Relaxed structures: Fm-3m HfN(100) on I4/mmm Cs2HgO2(001)

9 cells of HfN(100) on 5 of Cs2HgO2(001), with [01-1] along [2-10]; the film is strained by +1.8% and +1.8% in the plane and −0.3% along its normal. The learned potential PET-MAD placed the film on the substrate, for up to three pairs of terminations. DFT then relaxed up to 6 Å on each side of the interface, with the rest of the substrate held and the rest of the film rigid, and the same atoms of each slab alone.

The interface (30 Cs, 54 Hf, 15 Hg, 54 N and 30 O atoms), relaxed in r2SCAN+rVV10:
183
Lattice="4.3577 8.7154 0 -8.7154 4.3577 0 0 0 48" pbc="T T F"
Cs -2.174 2.185 6.705
Cs -6.531 6.543 6.705
Cs -2.174 6.543 6.705
Cs 2.184 6.543 6.705
Cs -2.174 10.9 6.705
O -8.707 4.367 7.264
O -4.349 4.367 7.264
O 0.009 4.367 7.264
O -4.349 8.725 7.264
O 0.009 8.724 7.264
Hg -8.711 4.362 9.229
Hg -4.354 4.362 9.229
Hg 0.004 4.362 9.229
Hg -4.354 8.72 9.229
Hg 0.004 8.72 9.229
O 0 0 11.197
O -4.358 4.358 11.197
O 0 4.358 11.197
O -4.358 8.715 11.197
O 0 8.715 11.197
Cs -2.179 2.179 11.61
Cs -6.537 6.536 11.61
Cs -2.179 6.537 11.61
Cs 2.179 6.537 11.61
Cs -2.179 10.894 11.61
Cs 0 0 14.106
Cs -4.358 4.358 14.106
Cs 0 4.358 14.106
Cs -4.358 8.715 14.106
Cs 0 8.715 14.106
O -2.179 2.179 14.519
O -6.537 6.536 14.519
O -2.179 6.537 14.519
O 2.179 6.537 14.519
O -2.179 10.894 14.519
Hg -2.179 2.179 16.503
Hg -6.537 6.536 16.503
Hg -2.179 6.537 16.503
Hg 2.179 6.537 16.503
Hg -2.179 10.894 16.503
O -2.179 2.179 18.486
O -6.537 6.536 18.486
O -2.179 6.537 18.486
O 2.179 6.537 18.486
O -2.179 10.894 18.486
Cs 0 0 18.9
Cs -4.358 4.358 18.9
Cs 0 4.358 18.9
Cs -4.358 8.715 18.9
Cs 0 8.715 18.9
Cs -2.179 2.179 21.395
Cs -6.537 6.536 21.395
Cs -2.179 6.537 21.395
Cs 2.179 6.537 21.395
Cs -2.179 10.894 21.395
O -4.583 9.026 21.535
O -0.135 4.144 21.594
O -4.169 4.257 21.741
O -1.018 8.797 23.5
O -7.604 4.167 23.617
Hg -4.135 4.294 23.721
Hg 0.149 4.604 23.742
Hg -4.755 8.724 23.727
Hg 3.527 8.569 24.008
Hg 0.9 8.659 23.98
Cs -2.036 10.768 25.56
O -4.093 4.304 25.692
Cs -6.642 5.924 25.932
Cs -2.321 6.983 25.878
Cs -1.642 2.792 26.4
Cs 2.271 6.038 26.64
O -0.389 0.402 27.664
O 1.005 3.587 27.735
O -0.193 7.704 27.687
O -3.442 9.265 27.685
Hf -0.381 0.491 29.491
Hf -0.354 7.785 29.502
Hf -3.314 9.243 29.505
Hf 1.053 3.451 29.561
N -1.151 2.715 29.899
N -4.016 4.158 29.889
N -6.89 5.595 29.896
N -2.578 7.031 29.893
N -1.096 10 29.9
Hf -3.294 1.982 30.023
Hf -6.184 3.43 30.014
Hf -1.849 4.895 30.026
N 0.344 5.622 29.971
Hf -4.745 6.33 30.014
Hf 2.522 6.34 30.046
N -5.479 8.521 29.954
N 1.803 8.514 29.957
N -4.019 11.417 29.952
N -0.389 0.517 32.124
N -3.293 1.98 32.092
N -6.194 3.431 32.086
N 1.069 3.441 32.122
N -1.84 4.886 32.093
N -4.745 6.337 32.086
N 2.52 6.337 32.127
N -0.377 7.788 32.127
N -3.301 9.247 32.123
Hf -1.049 2.668 32.184
Hf -4.019 4.16 32.201
Hf -6.991 5.641 32.183
Hf 0.338 5.618 32.186
Hf -2.532 7.133 32.184
Hf -5.468 8.515 32.181
Hf 1.796 8.518 32.183
Hf -1.148 9.899 32.182
Hf -4.014 11.422 32.181
Hf -3.291 1.979 34.35
Hf -6.197 3.433 34.348
Hf -1.839 4.886 34.35
Hf -4.745 6.339 34.348
Hf -0.375 0.55 34.396
N -1.109 2.705 34.422
Hf 1.054 3.409 34.392
N -4.018 4.159 34.429
N -6.927 5.613 34.42
N 0.344 5.614 34.43
Hf 2.519 6.337 34.361
N -2.564 7.068 34.421
Hf -0.41 7.802 34.396
N -5.472 8.522 34.428
N 1.794 8.511 34.428
Hf -3.27 9.231 34.395
N -1.115 9.966 34.42
N -4.023 11.42 34.427
N -0.387 0.527 36.627
N -3.292 1.98 36.627
Hf -1.113 2.706 36.627
N -6.197 3.433 36.627
N 1.066 3.432 36.627
Hf -4.018 4.159 36.627
N -1.839 4.885 36.627
Hf -6.923 5.611 36.627
Hf 0.34 5.611 36.627
N -4.744 6.338 36.627
N 2.519 6.338 36.627
Hf -2.566 7.064 36.627
N -0.387 7.79 36.627
Hf -5.471 8.516 36.627
Hf 1.792 8.516 36.627
N -3.292 9.243 36.627
Hf -1.113 9.969 36.627
Hf -4.018 11.422 36.627
Hf -0.386 0.527 38.868
Hf -3.291 1.98 38.868
N -1.111 2.705 38.894
Hf -6.196 3.433 38.868
Hf 1.067 3.433 38.868
N -4.016 4.158 38.894
Hf -1.838 4.885 38.868
N -6.921 5.61 38.894
N 0.342 5.61 38.894
Hf -4.743 6.338 38.868
Hf 2.52 6.338 38.868
N -2.563 7.063 38.894
Hf -0.386 7.79 38.868
N -5.469 8.515 38.894
N 1.794 8.515 38.894
Hf -3.291 9.243 38.868
N -1.111 9.968 38.894
N -4.016 11.421 38.894
Hf -1.111 2.706 41.014
Hf -4.016 4.159 41.014
Hf -6.921 5.611 41.014
Hf 0.342 5.611 41.014
Hf -2.563 7.064 41.014
Hf -5.468 8.516 41.014
Hf 1.794 8.516 41.014
Hf -1.111 9.969 41.014
Hf -4.016 11.421 41.014
N -0.384 0.526 41.198
N -3.289 1.979 41.198
N -6.194 3.431 41.198
N 1.069 3.431 41.198
N -1.836 4.884 41.198
N -4.742 6.337 41.198
N 2.521 6.337 41.198
N -0.384 7.789 41.198
N -3.289 9.242 41.198

The strained slab of Fm-3m HfN(100) alone (54 Hf and 54 N atoms), relaxed in r2SCAN+rVV10:
108
Lattice="4.3577 8.7154 0 -8.7154 4.3577 0 0 0 25.6" pbc="T T F"
N -1.116 2.717 7.165
N -4.021 4.17 7.165
N -6.926 5.622 7.165
N 0.336 5.622 7.165
N -2.569 7.075 7.165
N -5.474 8.527 7.165
N 1.789 8.528 7.165
N -1.116 9.98 7.165
N -4.021 11.432 7.165
Hf -0.39 0.538 7.333
Hf -3.295 1.991 7.333
Hf -6.2 3.443 7.333
Hf 1.063 3.443 7.333
Hf -1.843 4.896 7.333
Hf -4.748 6.349 7.333
Hf 2.515 6.349 7.333
Hf -0.39 7.801 7.333
Hf -3.295 9.254 7.333
N -0.39 0.539 9.409
N -3.295 1.991 9.409
N -6.2 3.444 9.409
N 1.063 3.444 9.409
N -1.842 4.896 9.409
N -4.748 6.349 9.409
N 2.515 6.349 9.409
N -0.39 7.802 9.409
N -3.295 9.254 9.409
Hf -1.116 2.717 9.511
Hf -4.021 4.17 9.511
Hf -6.926 5.622 9.511
Hf 0.336 5.623 9.511
Hf -2.569 7.075 9.511
Hf -5.474 8.528 9.511
Hf 1.789 8.527 9.511
Hf -1.116 9.98 9.511
Hf -4.021 11.433 9.511
Hf -0.39 0.539 11.647
Hf -3.295 1.991 11.647
Hf -6.2 3.444 11.647
Hf 1.063 3.444 11.647
Hf -1.842 4.897 11.647
Hf -4.747 6.349 11.647
Hf 2.515 6.349 11.647
Hf -0.39 7.802 11.647
Hf -3.295 9.254 11.647
N -1.116 2.718 11.743
N -4.021 4.17 11.743
N -6.926 5.623 11.743
N 0.337 5.623 11.743
N -2.569 7.075 11.743
N -5.474 8.528 11.743
N 1.789 8.528 11.743
N -1.116 9.981 11.743
N -4.021 11.433 11.743
N -0.39 0.539 13.918
N -3.295 1.992 13.918
Hf -1.116 2.718 13.918
N -6.2 3.444 13.918
N 1.063 3.444 13.918
Hf -4.021 4.17 13.918
N -1.842 4.897 13.918
Hf -6.926 5.623 13.918
Hf 0.337 5.623 13.918
N -4.747 6.349 13.918
N 2.515 6.349 13.918
Hf -2.569 7.076 13.918
N -0.39 7.802 13.918
Hf -5.474 8.528 13.918
Hf 1.789 8.528 13.918
N -3.295 9.254 13.918
Hf -1.116 9.981 13.918
Hf -4.021 11.433 13.918
Hf -0.389 0.539 16.158
Hf -3.294 1.992 16.158
N -1.114 2.717 16.184
Hf -6.199 3.444 16.158
Hf 1.064 3.444 16.158
N -4.019 4.169 16.184
Hf -1.841 4.897 16.158
N -6.924 5.622 16.184
N 0.339 5.622 16.184
Hf -4.746 6.349 16.158
Hf 2.517 6.349 16.158
N -2.566 7.074 16.184
Hf -0.389 7.802 16.158
N -5.472 8.527 16.184
N 1.791 8.527 16.184
Hf -3.294 9.255 16.158
N -1.114 9.98 16.184
N -4.019 11.432 16.184
Hf -1.114 2.718 18.305
Hf -4.019 4.17 18.305
Hf -6.924 5.623 18.305
Hf 0.339 5.623 18.305
Hf -2.566 7.075 18.305
Hf -5.471 8.528 18.305
Hf 1.792 8.528 18.305
Hf -1.114 9.98 18.305
Hf -4.019 11.433 18.305
N -0.387 0.538 18.489
N -3.292 1.991 18.489
N -6.197 3.443 18.489
N 1.066 3.443 18.489
N -1.839 4.896 18.489
N -4.745 6.348 18.489
N 2.518 6.348 18.489
N -0.387 7.801 18.489
N -3.292 9.253 18.489
